Relaxed structures from a DFT study of CH3C(C)OH adsorbed on Ir(211)

They can include metastable forms and reference structures, such as a clean host or a free molecule. Learned potentials proposed many of the starting structures, and made any amorphous part.

A slab (C3H4Ir72O), relaxed in rev-vdW-DF2 with the first 36 atoms held:
80
Lattice="10.5678 0 0 -2.1136 10.3543 0 0 0 25" pbc="T T F"
Ir 9.511 0.863 6
Ir 7.397 2.589 6
Ir 5.284 4.314 6
Ir 3.17 6.04 6
Ir 1.057 7.766 6
Ir -1.057 9.492 6
Ir 3.523 0 6.788
Ir 1.409 1.726 6.788
Ir -0.705 3.451 6.788
Ir 7.75 5.177 6.788
Ir 5.636 6.903 6.788
Ir 3.523 8.629 6.788
Ir 5.988 0.863 7.575
Ir 3.875 2.589 7.575
Ir 1.761 4.314 7.575
Ir -0.352 6.04 7.575
Ir 8.102 7.766 7.575
Ir 5.988 9.492 7.575
Ir 0 0 8.363
Ir 8.454 1.726 8.363
Ir 6.341 3.451 8.363
Ir 4.227 5.177 8.363
Ir 2.114 6.903 8.363
Ir 0 8.629 8.363
Ir 2.466 0.863 9.151
Ir 0.352 2.589 9.151
Ir 8.806 4.314 9.151
Ir 6.693 6.04 9.151
Ir 4.579 7.766 9.151
Ir 2.466 9.492 9.151
Ir 7.045 0 9.938
Ir 4.932 1.726 9.938
Ir 2.818 3.451 9.938
Ir 0.705 5.177 9.938
Ir -1.409 6.903 9.938
Ir 7.045 8.629 9.938
Ir 9.496 0.846 10.719
Ir 7.388 2.576 10.719
Ir 5.273 4.297 10.718
Ir 3.155 6.022 10.723
Ir 1.043 7.75 10.72
Ir -1.073 9.472 10.722
Ir 5.614 6.879 11.448
Ir 1.389 1.699 11.45
Ir 9.843 3.426 11.458
Ir 7.732 5.151 11.456
Ir 3.5 8.613 11.472
Ir 1.396 10.331 11.469
Ir 5.995 0.88 12.242
Ir 3.878 2.582 12.242
Ir 1.768 4.321 12.257
Ir -0.347 6.042 12.256
Ir 8.105 7.772 12.259
Ir 5.98 9.5 12.261
Ir 10.561 -0.001 13.141
Ir 4.229 5.167 13.139
Ir 8.448 1.721 13.156
Ir 6.337 3.442 13.155
Ir 2.118 6.903 13.164
Ir 0.003 8.632 13.158
Ir 2.412 0.862 13.765
Ir 0.346 2.58 13.781
Ir 8.798 4.301 13.78
Ir 6.687 6.022 13.777
Ir 4.598 7.716 13.769
Ir 2.416 9.428 13.857
Ir 2.766 3.379 14.499
Ir 0.645 5.104 14.501
Ir 9.102 6.829 14.5
Ir 7.005 8.543 14.502
Ir 4.851 1.723 14.563
Ir 4.959 10.282 14.552
C 5.255 0.018 15.517
H 3.082 8.106 16.303
C 3.632 9.874 16.739
O 3.469 8.586 17.078
H 6.483 1.383 17.491
C 6.257 0.372 17.849
H 5.042 10.274 18.291
H 5.489 0.433 18.638

A slab (C3H4Ir72O), relaxed in rev-vdW-DF2 with the first 36 atoms held:
80
Lattice="10.5678 0 0 -2.1136 10.3543 0 0 0 25" pbc="T T F"
Ir 9.511 0.863 6
Ir 7.397 2.589 6
Ir 5.284 4.314 6
Ir 3.17 6.04 6
Ir 1.057 7.766 6
Ir -1.057 9.492 6
Ir 3.523 0 6.788
Ir 1.409 1.726 6.788
Ir -0.705 3.451 6.788
Ir 7.75 5.177 6.788
Ir 5.636 6.903 6.788
Ir 3.523 8.629 6.788
Ir 5.988 0.863 7.575
Ir 3.875 2.589 7.575
Ir 1.761 4.314 7.575
Ir -0.352 6.04 7.575
Ir 8.102 7.766 7.575
Ir 5.988 9.492 7.575
Ir 0 0 8.363
Ir 8.454 1.726 8.363
Ir 6.341 3.451 8.363
Ir 4.227 5.177 8.363
Ir 2.114 6.903 8.363
Ir 0 8.629 8.363
Ir 2.466 0.863 9.151
Ir 0.352 2.589 9.151
Ir 8.806 4.314 9.151
Ir 6.693 6.04 9.151
Ir 4.579 7.766 9.151
Ir 2.466 9.492 9.151
Ir 7.045 0 9.938
Ir 4.932 1.726 9.938
Ir 2.818 3.451 9.938
Ir 0.705 5.177 9.938
Ir -1.409 6.903 9.938
Ir 7.045 8.629 9.938
Ir 9.498 0.844 10.719
Ir 7.383 2.569 10.72
Ir 5.269 4.295 10.72
Ir 3.153 6.022 10.72
Ir 1.041 7.749 10.718
Ir -1.064 9.482 10.716
Ir 9.844 3.428 11.446
Ir 3.505 8.603 11.447
Ir 1.388 1.705 11.458
Ir 7.721 5.158 11.474
Ir 5.622 6.87 11.473
Ir 1.393 10.33 11.457
Ir 8.117 7.786 12.247
Ir 5.995 0.867 12.256
Ir 3.878 2.593 12.256
Ir 1.764 4.322 12.257
Ir -0.364 6.048 12.255
Ir 6.001 9.482 12.258
Ir 8.457 1.72 13.142
Ir 2.105 6.904 13.143
Ir -0.006 8.633 13.143
Ir -2.11 10.349 13.145
Ir 6.341 3.445 13.151
Ir 4.22 5.175 13.15
Ir 2.462 0.858 13.784
Ir 0.348 2.58 13.781
Ir 8.812 4.26 13.767
Ir 6.654 5.994 13.82
Ir 4.525 7.763 13.765
Ir 2.459 9.485 13.781
Ir 4.879 1.656 14.502
Ir 2.76 3.386 14.501
Ir 0.642 5.111 14.503
Ir 4.881 10.283 14.5
Ir -1.392 6.824 14.568
Ir 6.963 8.618 14.569
C 7.432 6.944 15.563
H 8.378 4.973 16.507
C 6.817 6.051 16.471
H 4.923 7.043 16.609
O 7.504 5.024 16.978
H 4.904 5.296 17.025
C 5.478 6.232 17.095
H 5.61 6.468 18.164

A slab (C3H4Ir72O), relaxed in rev-vdW-DF2 with the first 36 atoms held:
80
Lattice="10.5678 0 0 -2.1136 10.3543 0 0 0 25" pbc="T T F"
Ir 9.511 0.863 6
Ir 7.397 2.589 6
Ir 5.284 4.314 6
Ir 3.17 6.04 6
Ir 1.057 7.766 6
Ir -1.057 9.492 6
Ir 3.523 0 6.788
Ir 1.409 1.726 6.788
Ir -0.705 3.451 6.788
Ir 7.75 5.177 6.788
Ir 5.636 6.903 6.788
Ir 3.523 8.629 6.788
Ir 5.988 0.863 7.575
Ir 3.875 2.589 7.575
Ir 1.761 4.314 7.575
Ir -0.352 6.04 7.575
Ir 8.102 7.766 7.575
Ir 5.988 9.492 7.575
Ir 0 0 8.363
Ir 8.454 1.726 8.363
Ir 6.341 3.451 8.363
Ir 4.227 5.177 8.363
Ir 2.114 6.903 8.363
Ir 0 8.629 8.363
Ir 2.466 0.863 9.151
Ir 0.352 2.589 9.151
Ir 8.806 4.314 9.151
Ir 6.693 6.04 9.151
Ir 4.579 7.766 9.151
Ir 2.466 9.492 9.151
Ir 7.045 0 9.938
Ir 4.932 1.726 9.938
Ir 2.818 3.451 9.938
Ir 0.705 5.177 9.938
Ir -1.409 6.903 9.938
Ir 7.045 8.629 9.938
Ir 9.496 0.846 10.719
Ir 7.388 2.576 10.719
Ir 5.273 4.297 10.718
Ir 3.155 6.022 10.723
Ir 1.043 7.75 10.72
Ir -1.073 9.472 10.722
Ir 1.389 1.699 11.45
Ir 5.614 6.879 11.448
Ir 9.843 3.426 11.458
Ir 7.732 5.151 11.456
Ir 3.5 8.612 11.472
Ir 1.396 10.331 11.468
Ir 5.995 0.88 12.242
Ir 3.879 2.582 12.242
Ir 1.768 4.32 12.257
Ir -0.347 6.042 12.256
Ir 8.105 7.772 12.259
Ir 5.98 9.5 12.261
Ir 4.229 5.167 13.139
Ir 8.447 10.353 13.142
Ir 8.448 1.721 13.156
Ir 6.337 3.441 13.155
Ir 2.118 6.903 13.164
Ir 0.003 8.632 13.157
Ir 2.412 0.862 13.765
Ir 0.346 2.58 13.781
Ir 8.798 4.301 13.78
Ir 6.687 6.022 13.777
Ir 4.598 7.715 13.769
Ir 2.416 9.428 13.855
Ir 2.767 3.378 14.499
Ir 0.646 5.104 14.501
Ir 9.102 6.829 14.5
Ir 7.005 8.544 14.502
Ir 4.851 1.721 14.563
Ir 4.957 10.281 14.552
C 5.255 0.014 15.518
H 3.045 8.104 16.293
C 3.602 9.863 16.747
O 3.427 8.576 17.075
H 6.458 1.363 17.516
C 6.221 0.353 17.866
H 4.996 10.245 18.317
H 5.443 0.416 18.647

A slab (C3H4Ir72O), relaxed in rev-vdW-DF2 with the first 36 atoms held:
80
Lattice="10.5678 0 0 -2.1136 10.3543 0 0 0 25" pbc="T T F"
Ir 9.511 0.863 6
Ir 7.397 2.589 6
Ir 5.284 4.314 6
Ir 3.17 6.04 6
Ir 1.057 7.766 6
Ir -1.057 9.492 6
Ir 3.523 0 6.788
Ir 1.409 1.726 6.788
Ir -0.705 3.451 6.788
Ir 7.75 5.177 6.788
Ir 5.636 6.903 6.788
Ir 3.523 8.629 6.788
Ir 5.988 0.863 7.575
Ir 3.875 2.589 7.575
Ir 1.761 4.314 7.575
Ir -0.352 6.04 7.575
Ir 8.102 7.766 7.575
Ir 5.988 9.492 7.575
Ir 0 0 8.363
Ir 8.454 1.726 8.363
Ir 6.341 3.451 8.363
Ir 4.227 5.177 8.363
Ir 2.114 6.903 8.363
Ir 0 8.629 8.363
Ir 2.466 0.863 9.151
Ir 0.352 2.589 9.151
Ir 8.806 4.314 9.151
Ir 6.693 6.04 9.151
Ir 4.579 7.766 9.151
Ir 2.466 9.492 9.151
Ir 7.045 0 9.938
Ir 4.932 1.726 9.938
Ir 2.818 3.451 9.938
Ir 0.705 5.177 9.938
Ir -1.409 6.903 9.938
Ir 7.045 8.629 9.938
Ir 9.496 0.85 10.718
Ir 7.386 2.575 10.721
Ir 5.269 4.295 10.719
Ir 3.154 6.02 10.721
Ir 1.044 7.748 10.72
Ir -1.072 9.474 10.722
Ir 1.392 1.7 11.45
Ir 9.842 3.43 11.456
Ir 7.729 5.152 11.458
Ir 5.614 6.879 11.45
Ir 3.503 8.612 11.469
Ir 1.399 10.327 11.474
Ir 6.002 0.872 12.243
Ir 5.984 9.492 12.239
Ir 3.884 2.584 12.265
Ir 1.767 4.319 12.26
Ir -0.351 6.047 12.256
Ir 8.107 7.774 12.258
Ir 10.558 0 13.139
Ir 4.228 5.171 13.141
Ir 8.444 1.72 13.156
Ir 6.338 3.446 13.152
Ir 2.116 6.91 13.158
Ir 0.001 8.634 13.154
Ir 2.412 0.873 13.767
Ir 0.333 2.579 13.777
Ir 8.795 4.305 13.78
Ir 6.686 6.035 13.782
Ir 4.589 7.711 13.764
Ir 2.415 9.434 13.865
Ir 2.736 3.4 14.502
Ir 0.643 5.108 14.501
Ir 9.099 6.831 14.501
Ir 6.984 8.566 14.5
Ir 4.852 1.742 14.557
Ir 4.949 10.272 14.559
C 3.2 10.33 15.516
H 0.657 10.352 16.549
C 4.824 0.611 16.684
H 6.593 1.159 17.144
C 3.474 0.4 17.288
O 5.702 1.162 17.562
H 3.084 1.343 17.695
H 1.458 10.037 18.121

A slab (C3H4Ir72O), relaxed in rev-vdW-DF2 with the first 36 atoms held:
80
Lattice="10.5678 0 0 -2.1136 10.3543 0 0 0 25" pbc="T T F"
Ir 9.511 0.863 6
Ir 7.397 2.589 6
Ir 5.284 4.314 6
Ir 3.17 6.04 6
Ir 1.057 7.766 6
Ir -1.057 9.492 6
Ir 3.523 0 6.788
Ir 1.409 1.726 6.788
Ir -0.705 3.451 6.788
Ir 7.75 5.177 6.788
Ir 5.636 6.903 6.788
Ir 3.523 8.629 6.788
Ir 5.988 0.863 7.575
Ir 3.875 2.589 7.575
Ir 1.761 4.314 7.575
Ir -0.352 6.04 7.575
Ir 8.102 7.766 7.575
Ir 5.988 9.492 7.575
Ir 0 0 8.363
Ir 8.454 1.726 8.363
Ir 6.341 3.451 8.363
Ir 4.227 5.177 8.363
Ir 2.114 6.903 8.363
Ir 0 8.629 8.363
Ir 2.466 0.863 9.151
Ir 0.352 2.589 9.151
Ir 8.806 4.314 9.151
Ir 6.693 6.04 9.151
Ir 4.579 7.766 9.151
Ir 2.466 9.492 9.151
Ir 7.045 0 9.938
Ir 4.932 1.726 9.938
Ir 2.818 3.451 9.938
Ir 0.705 5.177 9.938
Ir -1.409 6.903 9.938
Ir 7.045 8.629 9.938
Ir 9.495 0.847 10.719
Ir 7.39 2.579 10.717
Ir 5.27 4.295 10.719
Ir 3.156 6.02 10.72
Ir 1.042 7.747 10.72
Ir -1.074 9.473 10.72
Ir 1.391 1.7 11.447
Ir 5.617 6.879 11.446
Ir 9.847 3.427 11.457
Ir 7.728 5.157 11.458
Ir 3.494 8.61 11.474
Ir 1.395 10.321 11.473
Ir 6.003 0.883 12.247
Ir 3.887 2.579 12.258
Ir 1.767 4.319 12.256
Ir -0.349 6.044 12.256
Ir 8.105 7.774 12.257
Ir 5.976 9.499 12.255
Ir 10.56 0.001 13.143
Ir 8.448 1.73 13.143
Ir 6.344 3.446 13.145
Ir 4.23 5.172 13.142
Ir 2.114 6.897 13.151
Ir -0.007 8.627 13.15
Ir 2.412 0.86 13.765
Ir 0.345 2.582 13.781
Ir 8.803 4.309 13.784
Ir 6.688 6.032 13.781
Ir 4.585 7.711 13.767
Ir 2.428 9.446 13.82
Ir 2.767 3.38 14.5
Ir 0.652 5.108 14.502
Ir 9.101 6.837 14.501
Ir 6.983 8.562 14.503
Ir 4.849 1.715 14.569
Ir 4.949 10.275 14.568
C 5.319 0.041 15.564
H 4.158 8.432 16.512
C 2.597 9.508 16.479
H 2.811 0.137 16.616
O 3.287 8.483 16.986
H 0.691 8.749 17.055
C 1.26 9.69 17.108
H 1.398 9.941 18.174
